Relaxed structures from a DFT study of Mg in place of Zn paired with Mg in place of Zn at the 180° domain wall on (21-30) in wurtzite ZnO

They can include metastable forms and reference structures, such as a clean host or a free molecule. Learned potentials proposed many of the starting structures, and made any amorphous part.

The defect with the wall at one place (Mg2O108Zn106), relaxed in r2SCAN+rVV10:
216
Lattice="10.3901 0 0 0 8.5351 0 -0.0003 3.0373 28.6637" pbc="T T T"
O 2.86 0.243 0.387
O 8.056 0.244 0.388
Zn 4.889 0.258 0.399
Zn 10.085 0.258 0.399
O 0.263 2.069 0.753
Zn 2.292 2.051 0.757
O 5.458 2.069 0.753
Zn 7.487 2.052 0.758
O 2.857 5.738 1.46
Zn 4.884 5.744 1.475
O 8.052 5.738 1.46
Zn 10.079 5.744 1.476
O 0.283 7.568 1.797
Zn 2.257 7.56 1.783
O 5.478 7.568 1.797
Zn 7.452 7.56 1.784
O 2.877 2.685 2.503
Zn 4.849 2.688 2.498
O 8.073 2.686 2.504
Zn 10.045 2.688 2.499
Zn 2.253 4.514 2.847
Zn 7.448 4.514 2.848
O 0.281 4.513 2.859
O 5.476 4.513 2.858
O 2.874 8.174 3.553
Zn 4.845 8.18 3.558
O 8.069 8.174 3.553
Zn 10.04 8.18 3.559
O 0.277 1.47 3.913
Zn 2.248 1.464 3.912
O 5.472 1.47 3.913
Zn 7.444 1.465 3.912
O 2.874 5.122 4.612
Zn 4.845 5.125 4.618
O 8.069 5.123 4.612
Zn 10.04 5.125 4.618
O 0.277 6.955 4.961
Zn 2.25 6.953 4.958
O 5.472 6.954 4.961
Zn 7.445 6.953 4.958
O 2.874 2.074 5.672
Zn 4.847 2.075 5.675
O 8.069 2.074 5.672
Zn 10.042 2.076 5.676
O 0.277 3.906 6.021
Zn 2.247 3.903 6.015
O 5.471 3.906 6.02
Zn 7.442 3.903 6.014
O 2.874 7.558 6.721
Zn 4.846 7.564 6.721
O 8.07 7.558 6.721
Zn 10.041 7.564 6.721
Zn 2.247 0.849 7.074
Zn 7.442 0.849 7.074
O 0.277 0.854 7.081
O 5.471 0.854 7.081
O 2.878 4.515 7.775
Zn 4.85 4.514 7.785
O 8.073 4.516 7.774
Zn 10.045 4.515 7.786
O 0.28 6.343 8.13
Zn 2.252 6.34 8.135
O 5.475 6.342 8.129
Zn 7.447 6.34 8.134
O 2.879 1.46 8.837
Zn 4.854 1.468 8.849
O 8.075 1.46 8.837
Zn 10.049 1.469 8.85
O 0.259 3.291 9.174
Zn 2.286 3.284 9.158
O 5.454 3.29 9.172
Zn 7.481 3.285 9.156
O 2.859 6.959 9.881
Zn 4.888 6.977 9.875
O 8.055 6.959 9.879
Zn 10.084 6.977 9.876
O 0.261 8.785 10.246
Zn 2.291 8.77 10.235
O 5.457 8.784 10.245
Zn 7.486 8.77 10.233
Zn 0.297 3.91 11.036
O 2.326 3.896 11.024
Zn 5.492 3.911 11.034
O 7.521 3.896 11.023
Zn 2.895 5.704 11.392
O 4.924 5.722 11.386
Zn 8.09 5.705 11.39
O 10.119 5.722 11.387
Zn 0.303 9.396 12.113
O 2.329 9.389 12.097
Zn 5.498 9.395 12.111
O 7.525 9.388 12.096
Zn 2.929 2.676 12.419
O 4.903 2.684 12.43
Zn 8.126 2.676 12.415
O 10.099 2.685 12.433
Zn 0.337 6.341 13.132
O 2.309 6.339 13.138
Zn 5.532 6.341 13.13
O 7.503 6.339 13.136
Zn 2.933 8.167 13.486
O 4.906 8.165 13.496
Zn 8.128 8.166 13.486
O 10.101 8.165 13.496
Zn 0.343 3.296 14.196
O 2.313 3.291 14.189
Zn 5.536 3.296 14.191
O 7.506 3.292 14.183
Zn 2.937 5.117 14.545
O 4.908 5.122 14.543
Zn 8.134 5.116 14.541
O 10.105 5.123 14.546
Zn 0.341 8.776 15.255
O 2.312 8.774 15.251
Zn 5.538 8.777 15.255
O 7.509 8.774 15.252
Zn 2.936 2.07 15.596
O 4.909 2.072 15.594
Zn 8.129 2.075 15.59
O 10.105 2.072 15.597
Zn 0.341 5.728 16.307
O 2.313 5.729 16.305
Zn 5.533 5.727 16.302
O 7.506 5.725 16.3
Zn 8.13 7.55 16.658
Zn 2.937 7.558 16.659
O 4.91 7.556 16.658
O 10.105 7.556 16.661
Zn 0.342 2.668 17.364
O 2.317 2.674 17.361
Zn 5.54 2.685 17.351
O 7.512 2.674 17.357
Zn 2.935 4.506 17.711
O 4.908 4.509 17.711
Zn 8.132 4.504 17.703
O 10.107 4.505 17.713
Zn 0.342 8.18 18.417
O 2.316 8.171 18.419
Zn 5.54 8.155 18.418
O 7.512 8.167 18.416
Zn 2.959 9.998 18.774
O 4.933 9.996 18.77
Mg 8.126 9.99 18.756
O 10.09 10.001 18.778
Zn 0.336 5.123 19.476
O 2.312 5.116 19.472
Zn 5.535 5.115 19.471
O 7.508 5.114 19.468
Zn 2.935 6.946 19.825
O 4.909 6.943 19.827
Zn 8.131 6.942 19.82
O 10.107 6.952 19.826
Mg 0.341 10.604 20.526
O 2.305 10.602 20.525
Zn 5.555 10.606 20.538
O 7.529 10.599 20.52
Zn 2.943 3.892 20.877
O 4.914 3.896 20.88
Zn 8.137 3.901 20.883
O 10.111 3.892 20.878
Zn 0.338 7.56 21.592
O 2.313 7.558 21.585
Zn 5.537 7.557 21.586
O 7.51 7.555 21.583
Zn 2.944 9.389 21.934
O 4.915 9.387 21.939
Zn 8.136 9.384 21.945
O 10.111 9.392 21.934
Zn 0.34 4.513 22.635
O 2.315 4.507 22.635
Zn 5.536 4.509 22.641
O 7.508 4.509 22.639
Zn 2.939 6.336 22.991
O 4.911 6.338 22.992
Zn 8.133 6.338 22.993
O 10.106 6.338 22.995
Zn 0.337 9.99 23.702
O 2.314 9.993 23.697
Zn 5.535 9.995 23.704
O 7.508 9.993 23.703
Zn 2.939 3.288 24.041
O 4.91 3.29 24.045
Zn 8.137 3.288 24.043
O 10.108 3.29 24.044
Zn 0.342 6.947 24.754
O 2.313 6.942 24.75
Zn 5.536 6.948 24.752
O 7.507 6.943 24.753
Zn 2.94 8.769 25.101
O 4.91 8.774 25.108
Zn 8.136 8.769 25.106
O 10.106 8.773 25.11
Zn 0.337 3.898 25.81
O 2.309 3.9 25.8
Zn 5.531 3.899 25.811
O 7.504 3.9 25.801
Zn 2.936 5.724 26.165
O 4.907 5.726 26.159
Zn 8.13 5.724 26.166
O 10.102 5.725 26.16
Zn 0.333 9.389 26.879
O 2.307 9.38 26.863
Zn 5.528 9.389 26.877
O 7.502 9.381 26.866
Zn 2.901 11.205 27.185
O 4.927 11.211 27.2
Zn 8.096 11.206 27.186
O 10.123 11.211 27.2
O 2.327 6.343 27.909
O 7.522 6.343 27.91
Zn 0.298 6.361 27.906
Zn 5.493 6.361 27.906
Zn 2.895 8.155 28.261
O 4.924 8.169 28.272
Zn 8.09 8.155 28.262
O 10.119 8.169 28.273

The defect with the wall at one place (Mg2O108Zn106), relaxed in r2SCAN+rVV10:
216
Lattice="10.3901 0 0 0 8.5351 0 -0.0003 3.0373 28.6637" pbc="T T T"
O 2.863 0.241 0.39
O 8.058 0.242 0.39
Zn 4.892 0.256 0.402
Zn 10.087 0.257 0.401
Zn 2.295 2.05 0.757
O 0.265 2.068 0.753
O 5.461 2.068 0.753
Zn 7.49 2.051 0.757
O 2.86 5.734 1.463
Zn 4.886 5.741 1.479
O 8.055 5.734 1.463
Zn 10.081 5.741 1.478
O 0.286 7.565 1.798
Zn 2.26 7.557 1.785
O 5.48 7.566 1.8
Zn 7.454 7.557 1.784
O 2.879 2.684 2.503
Zn 4.851 2.687 2.497
O 8.076 2.686 2.503
Zn 10.047 2.688 2.497
O 0.283 4.512 2.862
Zn 2.256 4.512 2.852
O 5.478 4.51 2.863
Zn 7.45 4.513 2.853
O 2.876 8.172 3.554
Zn 4.847 8.176 3.562
O 8.071 8.173 3.552
Zn 10.041 8.178 3.558
O 0.279 1.468 3.911
Zn 2.251 1.462 3.91
O 5.473 1.468 3.911
Zn 7.445 1.464 3.908
O 2.876 5.121 4.617
Zn 4.848 5.123 4.622
O 8.068 5.122 4.619
Zn 10.039 5.123 4.62
O 0.277 6.953 4.961
Zn 2.251 6.951 4.958
O 5.472 6.953 4.966
Zn 7.448 6.958 4.961
O 2.875 2.073 5.67
Zn 4.848 2.074 5.671
O 8.07 2.075 5.667
Zn 10.042 2.075 5.67
O 0.278 3.903 6.024
Zn 2.25 3.901 6.022
O 5.471 3.902 6.028
Zn 7.445 3.9 6.027
O 2.869 7.559 6.724
Zn 4.841 7.558 6.729
O 8.064 7.555 6.729
Zn 10.039 7.562 6.718
O 0.276 0.856 7.08
Zn 2.249 0.854 7.076
O 5.473 0.852 7.078
Zn 7.449 0.854 7.072
O 2.87 4.514 7.783
Zn 4.841 4.518 7.787
O 8.063 4.52 7.785
Zn 10.037 4.511 7.779
O 0.258 6.347 8.143
Zn 2.233 6.339 8.125
O 5.48 6.343 8.136
Mg 7.443 6.345 8.138
O 2.876 1.466 8.835
Zn 4.849 1.466 8.836
O 8.069 1.459 8.838
Zn 10.045 1.47 8.843
O 0.275 3.299 9.194
Zn 2.248 3.294 9.192
O 5.473 3.294 9.191
Zn 7.449 3.288 9.187
O 2.856 6.949 9.892
O 8.088 6.949 9.885
Zn 4.829 6.95 9.889
Mg 10.052 6.957 9.906
O 0.275 8.781 10.247
Zn 2.247 8.789 10.245
O 5.469 8.776 10.243
Zn 7.444 8.769 10.248
O 8.069 3.907 10.949
O 2.878 3.902 10.951
Zn 4.851 3.905 10.951
Zn 10.045 3.907 10.96
O 0.275 5.738 11.305
Zn 2.247 5.725 11.312
O 5.471 5.737 11.3
Zn 7.446 5.744 11.298
O 2.878 9.39 12.004
Zn 4.851 9.391 12.004
O 8.071 9.392 12.003
Zn 10.046 9.398 12.006
O 0.281 2.687 12.364
Zn 2.253 2.683 12.36
O 5.474 2.684 12.358
Zn 7.447 2.685 12.356
O 2.878 6.34 13.067
Zn 4.851 6.342 13.066
O 8.072 6.341 13.064
Zn 10.048 6.336 13.073
O 0.278 8.172 13.412
Zn 2.25 8.169 13.407
O 5.475 8.172 13.411
Zn 7.446 8.171 13.408
O 2.878 3.29 14.119
Zn 4.85 3.295 14.118
O 8.073 3.29 14.117
Zn 10.044 3.295 14.123
O 0.281 5.12 14.48
Zn 2.251 5.117 14.471
O 5.475 5.121 14.472
Zn 7.446 5.117 14.467
O 2.882 8.782 15.166
Zn 4.855 8.781 15.176
O 8.077 8.782 15.168
Zn 10.05 8.78 15.178
O 0.284 2.072 15.528
Zn 2.256 2.071 15.532
O 5.479 2.073 15.525
Zn 7.451 2.071 15.531
O 2.885 5.728 16.232
Zn 4.859 5.736 16.242
O 8.078 5.727 16.23
Zn 10.053 5.737 16.247
O 0.264 7.558 16.568
Zn 2.291 7.552 16.552
O 5.458 7.558 16.566
Zn 7.485 7.552 16.551
O 2.864 2.69 17.277
Zn 4.894 2.707 17.272
O 8.059 2.69 17.276
Zn 10.088 2.708 17.273
O 0.267 4.516 17.64
Zn 2.296 4.502 17.628
O 5.462 4.516 17.638
Zn 7.49 4.502 17.627
Zn 0.302 8.178 18.43
O 2.331 8.163 18.418
Zn 5.497 8.177 18.429
O 7.526 8.162 18.418
Zn 2.9 9.971 18.788
O 4.929 9.988 18.783
Zn 8.094 9.97 18.788
O 10.123 9.988 18.785
Zn 0.308 5.128 19.507
O 2.335 5.121 19.49
Zn 5.503 5.127 19.505
O 7.529 5.121 19.489
Zn 2.935 6.944 19.814
Zn 8.13 6.943 19.813
O 4.909 6.952 19.826
O 10.104 6.952 19.827
Zn 0.341 10.607 20.53
O 2.313 10.604 20.534
Zn 5.537 10.607 20.529
O 7.509 10.604 20.534
Zn 2.938 3.897 20.878
O 4.911 3.896 20.888
Zn 8.134 3.897 20.877
O 10.106 3.897 20.889
Zn 0.347 7.563 21.589
O 2.317 7.558 21.583
Zn 5.542 7.563 21.589
O 7.513 7.557 21.582
Zn 2.943 9.383 21.942
O 4.915 9.389 21.943
Zn 8.138 9.383 21.942
O 10.11 9.389 21.943
Zn 0.347 4.509 22.649
O 2.318 4.506 22.643
Zn 5.542 4.508 22.648
O 7.512 4.505 22.642
Zn 2.942 6.336 22.988
O 4.915 6.338 22.991
Zn 8.137 6.336 22.988
O 10.11 6.338 22.991
Zn 0.344 9.995 23.706
O 2.317 9.992 23.703
Zn 5.539 9.994 23.706
O 7.512 9.992 23.702
Zn 2.945 3.286 24.045
Zn 8.139 3.286 24.045
O 4.915 3.289 24.051
O 10.11 3.289 24.051
Zn 0.346 6.947 24.751
O 2.317 6.941 24.75
Zn 5.541 6.947 24.752
O 7.512 6.941 24.75
Zn 2.944 8.767 25.105
O 4.915 8.772 25.111
Zn 8.14 8.767 25.104
O 10.11 8.772 25.111
Zn 0.341 3.898 25.816
O 2.313 3.898 25.805
Zn 5.536 3.897 25.816
O 7.508 3.898 25.804
Zn 2.939 5.723 26.164
O 4.911 5.726 26.159
Zn 8.134 5.723 26.164
O 10.106 5.726 26.159
Zn 0.337 9.387 26.88
O 2.311 9.378 26.866
Zn 5.532 9.387 26.88
O 7.506 9.378 26.866
Zn 2.905 11.202 27.187
O 4.931 11.209 27.203
Zn 8.1 11.203 27.187
O 10.126 11.209 27.203
O 2.331 6.342 27.91
O 7.525 6.342 27.909
Zn 0.302 6.36 27.905
Zn 5.496 6.36 27.905
Zn 2.899 8.153 28.264
O 4.928 8.168 28.276
Zn 8.093 8.153 28.264
O 10.122 8.168 28.275

The defect with the wall at one place (Mg2O108Zn106), relaxed in r2SCAN+rVV10:
216
Lattice="10.3901 0 0 0 8.5351 0 -0.0003 3.0373 28.6637" pbc="T T T"
O 2.859 0.241 0.387
O 8.054 0.242 0.387
Zn 4.888 0.257 0.399
Zn 10.083 0.257 0.399
Zn 2.289 2.049 0.758
Zn 7.485 2.049 0.757
O 0.261 2.068 0.753
O 5.456 2.068 0.753
O 2.855 5.736 1.459
Zn 4.882 5.743 1.475
O 8.051 5.736 1.459
Zn 10.077 5.743 1.476
O 0.28 7.567 1.797
Zn 2.254 7.558 1.783
O 5.475 7.567 1.796
Zn 7.45 7.558 1.783
O 2.875 2.684 2.504
Zn 4.847 2.687 2.498
O 8.071 2.684 2.503
Zn 10.043 2.687 2.498
Zn 2.25 4.512 2.847
Zn 7.446 4.512 2.847
O 0.278 4.511 2.859
O 5.473 4.511 2.858
O 2.871 8.172 3.552
Zn 4.842 8.178 3.558
O 8.066 8.173 3.552
Zn 10.037 8.178 3.559
O 0.274 1.469 3.913
Zn 2.246 1.463 3.912
O 5.469 1.469 3.912
Zn 7.441 1.463 3.911
O 2.871 5.121 4.612
Zn 4.842 5.124 4.617
O 8.067 5.121 4.611
Zn 10.037 5.124 4.619
O 0.274 6.953 4.961
Zn 2.247 6.951 4.958
O 5.469 6.953 4.96
Zn 7.442 6.951 4.957
O 2.871 2.072 5.672
Zn 4.844 2.074 5.673
O 8.067 2.073 5.671
Zn 10.04 2.074 5.676
O 0.274 3.904 6.022
Zn 2.244 3.902 6.014
O 5.469 3.904 6.02
Zn 7.439 3.902 6.014
O 2.871 7.556 6.721
Zn 4.843 7.562 6.72
O 8.066 7.556 6.72
Zn 10.038 7.563 6.721
Zn 2.243 0.847 7.074
Zn 7.439 0.847 7.072
O 0.273 0.853 7.082
O 5.468 0.852 7.079
O 2.875 4.514 7.775
Zn 4.847 4.513 7.784
O 8.07 4.515 7.773
Zn 10.043 4.513 7.787
O 0.277 6.341 8.13
Zn 2.248 6.339 8.135
O 5.472 6.341 8.129
Zn 7.445 6.34 8.136
O 2.875 1.459 8.837
Zn 4.849 1.467 8.846
O 8.074 1.458 8.833
Zn 10.048 1.467 8.852
O 0.257 3.29 9.176
Zn 2.282 3.284 9.158
O 5.451 3.289 9.171
Zn 7.477 3.282 9.153
O 2.857 6.956 9.88
Zn 4.885 6.975 9.874
O 8.052 6.959 9.882
Zn 10.08 6.976 9.875
O 0.263 8.783 10.248
Zn 2.292 8.768 10.236
O 5.451 8.783 10.242
Zn 7.481 8.774 10.232
Zn 0.297 3.908 11.039
O 2.326 3.894 11.025
Zn 5.49 3.908 11.032
O 7.519 3.891 11.02
Zn 2.893 5.703 11.393
O 4.922 5.719 11.385
Zn 8.088 5.696 11.391
O 10.12 5.721 11.387
Zn 0.307 9.385 12.117
O 2.335 9.383 12.101
Zn 5.498 9.4 12.105
O 7.524 9.383 12.094
Zn 2.927 2.674 12.421
O 4.902 2.685 12.433
Zn 8.125 2.67 12.411
O 10.102 2.68 12.435
O 2.313 6.343 13.139
Zn 5.537 6.329 13.129
O 7.509 6.34 13.135
Zn 0.34 6.354 13.127
Zn 2.955 8.167 13.494
O 4.928 8.164 13.5
Mg 8.123 8.161 13.474
O 10.085 8.169 13.505
Zn 0.339 3.302 14.2
O 2.313 3.289 14.191
Zn 5.541 3.293 14.194
O 7.511 3.286 14.186
Zn 2.937 5.115 14.546
O 4.91 5.119 14.546
Zn 8.134 5.112 14.538
O 10.108 5.129 14.544
O 2.304 8.773 15.249
O 7.532 8.77 15.242
Mg 0.342 8.776 15.25
Zn 5.56 8.779 15.265
Zn 2.944 2.063 15.594
O 4.917 2.069 15.599
Zn 8.138 2.074 15.602
O 10.113 2.065 15.597
Zn 0.339 5.731 16.311
O 2.314 5.73 16.304
Zn 5.539 5.728 16.304
O 7.512 5.727 16.301
Zn 2.946 7.56 16.653
O 4.918 7.557 16.66
Zn 8.139 7.555 16.666
O 10.113 7.563 16.655
Zn 0.341 2.683 17.356
O 2.316 2.678 17.356
Zn 5.537 2.68 17.362
O 7.51 2.679 17.361
Zn 2.939 4.507 17.709
O 4.912 4.509 17.712
Zn 8.133 4.509 17.712
O 10.106 4.508 17.715
Zn 0.341 8.16 18.42
O 2.316 8.165 18.416
Zn 5.537 8.166 18.423
O 7.51 8.165 18.422
Zn 2.938 9.995 18.767
O 4.911 9.996 18.769
Zn 8.137 9.995 18.77
O 10.109 9.995 18.767
Zn 0.343 5.117 19.475
O 2.315 5.117 19.47
Zn 5.536 5.118 19.473
O 7.509 5.117 19.471
Zn 2.939 6.946 19.825
O 4.911 6.946 19.828
Zn 8.134 6.945 19.829
O 10.107 6.945 19.829
Zn 0.342 10.602 20.529
O 2.314 10.603 20.529
Zn 5.536 10.603 20.531
O 7.509 10.603 20.529
Zn 2.939 3.897 20.878
O 4.912 3.898 20.879
Zn 8.134 3.897 20.878
O 10.106 3.896 20.88
Zn 0.342 7.556 21.589
O 2.314 7.555 21.585
Zn 5.536 7.556 21.588
O 7.508 7.556 21.587
Zn 2.939 9.384 21.938
O 4.911 9.385 21.939
Zn 8.134 9.384 21.939
O 10.107 9.385 21.939
Zn 0.341 4.507 22.64
O 2.314 4.507 22.637
Zn 5.536 4.507 22.64
O 7.508 4.507 22.637
Zn 2.939 6.335 22.993
O 4.911 6.335 22.994
Zn 8.134 6.335 22.994
O 10.106 6.335 22.994
Zn 0.34 9.993 23.702
O 2.313 9.992 23.699
Zn 5.535 9.993 23.703
O 7.508 9.992 23.7
Zn 2.94 3.286 24.041
O 4.911 3.289 24.046
Zn 8.135 3.287 24.041
O 10.106 3.289 24.046
Zn 0.342 6.947 24.753
O 2.313 6.941 24.752
Zn 5.537 6.947 24.753
O 7.508 6.941 24.753
Zn 2.94 8.768 25.102
O 4.911 8.773 25.108
Zn 8.136 8.768 25.103
O 10.106 8.773 25.108
Zn 0.336 3.897 25.812
O 2.309 3.899 25.8
Zn 5.531 3.897 25.811
O 7.504 3.899 25.801
Zn 2.935 5.722 26.166
O 4.907 5.725 26.16
Zn 8.13 5.722 26.166
O 10.102 5.725 26.16
Zn 0.332 9.388 26.878
O 2.306 9.379 26.864
Zn 5.528 9.388 26.878
O 7.502 9.379 26.864
Zn 2.9 11.203 27.184
O 4.926 11.21 27.2
Zn 8.095 11.203 27.185
O 10.122 11.21 27.201
O 2.326 6.342 27.91
O 7.521 6.342 27.91
Zn 0.297 6.36 27.906
Zn 5.493 6.36 27.906
Zn 2.894 8.153 28.261
O 4.923 8.169 28.273
Zn 8.09 8.153 28.261
O 10.118 8.169 28.273

The defect with the wall at one place (Mg2O108Zn106), relaxed in r2SCAN+rVV10:
216
Lattice="10.3901 0 0 0 8.5351 0 -0.0003 3.0373 28.6637" pbc="T T T"
O 2.859 0.241 0.388
O 8.054 0.241 0.388
Zn 4.888 0.257 0.4
Zn 10.083 0.257 0.4
Zn 2.289 2.05 0.755
Zn 7.485 2.05 0.755
O 0.261 2.068 0.751
O 5.456 2.068 0.751
O 2.856 5.735 1.461
Zn 4.882 5.742 1.477
O 8.051 5.735 1.461
Zn 10.077 5.742 1.477
O 0.281 7.566 1.798
Zn 2.255 7.557 1.784
O 5.476 7.566 1.797
Zn 7.45 7.557 1.784
O 2.875 2.685 2.501
Zn 4.847 2.688 2.495
O 8.071 2.686 2.5
Zn 10.042 2.688 2.496
Zn 2.251 4.513 2.85
Zn 7.446 4.513 2.85
O 0.279 4.512 2.861
O 5.474 4.512 2.861
O 2.872 8.171 3.553
Zn 4.842 8.176 3.56
O 8.067 8.171 3.554
Zn 10.037 8.177 3.56
O 0.275 1.468 3.908
Zn 2.246 1.463 3.907
O 5.47 1.468 3.907
Zn 7.441 1.463 3.906
O 2.872 5.121 4.615
Zn 4.843 5.124 4.62
O 8.067 5.121 4.615
Zn 10.038 5.124 4.621
O 0.274 6.954 4.965
Zn 2.248 6.951 4.96
O 5.47 6.954 4.963
Zn 7.443 6.951 4.96
O 2.872 2.074 5.666
Zn 4.844 2.075 5.666
O 8.067 2.075 5.664
Zn 10.039 2.075 5.668
O 0.274 3.903 6.024
Zn 2.246 3.902 6.021
O 5.469 3.903 6.023
Zn 7.441 3.902 6.021
O 2.872 7.558 6.725
Zn 4.845 7.56 6.727
O 8.067 7.558 6.725
Zn 10.04 7.561 6.728
O 0.274 0.856 7.075
Zn 2.244 0.852 7.068
O 5.469 0.856 7.072
Zn 7.44 0.853 7.066
O 2.872 4.509 7.782
Zn 4.843 4.514 7.781
O 8.067 4.51 7.78
Zn 10.038 4.514 7.782
O 0.273 6.34 8.136
Zn 2.244 6.336 8.128
O 5.469 6.34 8.134
Zn 7.44 6.337 8.131
O 2.874 1.465 8.829
Zn 4.847 1.464 8.835
O 8.072 1.466 8.825
Zn 10.045 1.463 8.841
O 0.277 3.292 9.189
Zn 2.248 3.289 9.193
O 5.473 3.291 9.187
Zn 7.445 3.289 9.191
O 2.877 6.946 9.891
O 8.071 6.947 9.895
Zn 4.851 6.954 9.903
Zn 10.046 6.954 9.904
O 0.259 8.776 10.231
Zn 2.286 8.77 10.215
O 5.449 8.777 10.225
Zn 7.476 8.776 10.211
O 2.855 3.908 10.939
Zn 4.883 3.925 10.931
O 8.056 3.908 10.934
Zn 10.086 3.926 10.937
O 0.263 5.737 11.302
Zn 2.292 5.722 11.291
O 5.452 5.733 11.298
Zn 7.482 5.715 11.291
Zn 0.3 9.387 12.096
O 2.331 9.376 12.084
Zn 5.493 9.402 12.084
O 7.522 9.377 12.078
Zn 2.89 2.654 12.45
O 4.921 2.674 12.445
Zn 8.088 2.65 12.44
O 10.122 2.669 12.447
O 7.524 6.341 13.148
O 2.335 6.344 13.153
Zn 5.499 6.336 13.166
Zn 0.308 6.359 13.164
Zn 2.951 8.164 13.483
O 4.925 8.171 13.492
Mg 8.122 8.158 13.463
O 10.083 8.174 13.497
Zn 0.333 3.299 14.194
O 2.308 3.288 14.197
Zn 5.535 3.29 14.189
O 7.507 3.285 14.192
Zn 2.931 5.116 14.542
Zn 8.127 5.114 14.532
O 4.905 5.113 14.554
O 10.103 5.124 14.551
Mg 0.341 8.781 15.245
O 2.303 8.777 15.242
O 7.532 8.773 15.233
Zn 5.56 8.784 15.259
Zn 2.946 2.061 15.601
O 4.916 2.07 15.604
Zn 8.139 2.072 15.608
O 10.112 2.067 15.601
Zn 0.339 5.731 16.318
O 2.313 5.729 16.307
Zn 5.541 5.728 16.311
O 7.512 5.725 16.303
Zn 2.944 7.561 16.646
O 10.112 7.565 16.648
O 4.917 7.559 16.653
Zn 8.137 7.556 16.658
Zn 0.34 2.683 17.358
O 2.316 2.679 17.359
Zn 5.536 2.681 17.365
O 7.509 2.679 17.364
Zn 2.939 4.508 17.712
O 4.912 4.509 17.715
Zn 8.133 4.509 17.713
O 10.106 4.509 17.718
Zn 0.34 8.16 18.415
O 2.315 8.164 18.411
Zn 5.537 8.166 18.418
O 7.509 8.165 18.416
Zn 2.937 9.994 18.768
O 4.911 9.995 18.77
Zn 8.136 9.994 18.771
O 10.109 9.994 18.768
Zn 0.343 5.117 19.477
O 2.314 5.117 19.473
Zn 5.536 5.118 19.476
O 7.508 5.118 19.473
Zn 2.938 6.947 19.822
O 4.911 6.947 19.825
Zn 8.134 6.946 19.826
O 10.106 6.946 19.826
Zn 0.341 10.602 20.529
O 2.314 10.602 20.529
Zn 5.536 10.603 20.532
O 7.509 10.602 20.53
Zn 2.939 3.897 20.879
O 4.911 3.897 20.88
Zn 8.134 3.897 20.879
O 10.106 3.896 20.881
Zn 0.342 7.557 21.586
O 2.314 7.555 21.583
Zn 5.536 7.557 21.586
O 7.508 7.556 21.585
Zn 2.938 9.384 21.939
O 4.911 9.385 21.94
Zn 8.134 9.384 21.939
O 10.106 9.385 21.94
Zn 0.341 4.507 22.641
O 2.313 4.507 22.638
Zn 5.536 4.507 22.641
O 7.508 4.507 22.638
Zn 2.939 6.335 22.991
O 4.911 6.336 22.992
Zn 8.134 6.335 22.992
O 10.106 6.336 22.992
Zn 0.34 9.993 23.703
O 2.313 9.992 23.7
Zn 5.535 9.993 23.703
O 7.508 9.992 23.7
Zn 2.94 3.286 24.042
O 4.911 3.289 24.047
Zn 8.135 3.286 24.042
O 10.106 3.289 24.047
Zn 0.341 6.947 24.752
O 2.313 6.942 24.75
Zn 5.536 6.947 24.751
O 7.508 6.942 24.751
Zn 2.94 8.768 25.103
O 4.91 8.773 25.109
Zn 8.135 8.768 25.103
O 10.106 8.773 25.109
Zn 0.336 3.897 25.812
O 2.309 3.898 25.801
Zn 5.531 3.897 25.812
O 7.504 3.898 25.801
Zn 2.935 5.723 26.164
O 4.907 5.725 26.158
Zn 8.13 5.723 26.165
O 10.102 5.725 26.159
Zn 0.332 9.388 26.878
O 2.306 9.379 26.864
Zn 5.527 9.388 26.878
O 7.502 9.379 26.865
Zn 2.9 11.203 27.185
O 4.926 11.21 27.201
Zn 8.095 11.203 27.185
O 10.122 11.21 27.201
O 2.326 6.342 27.908
O 7.521 6.342 27.908
Zn 0.297 6.361 27.904
Zn 5.492 6.361 27.904
Zn 2.894 8.153 28.262
O 4.923 8.169 28.274
Zn 8.089 8.153 28.262
O 10.118 8.169 28.274
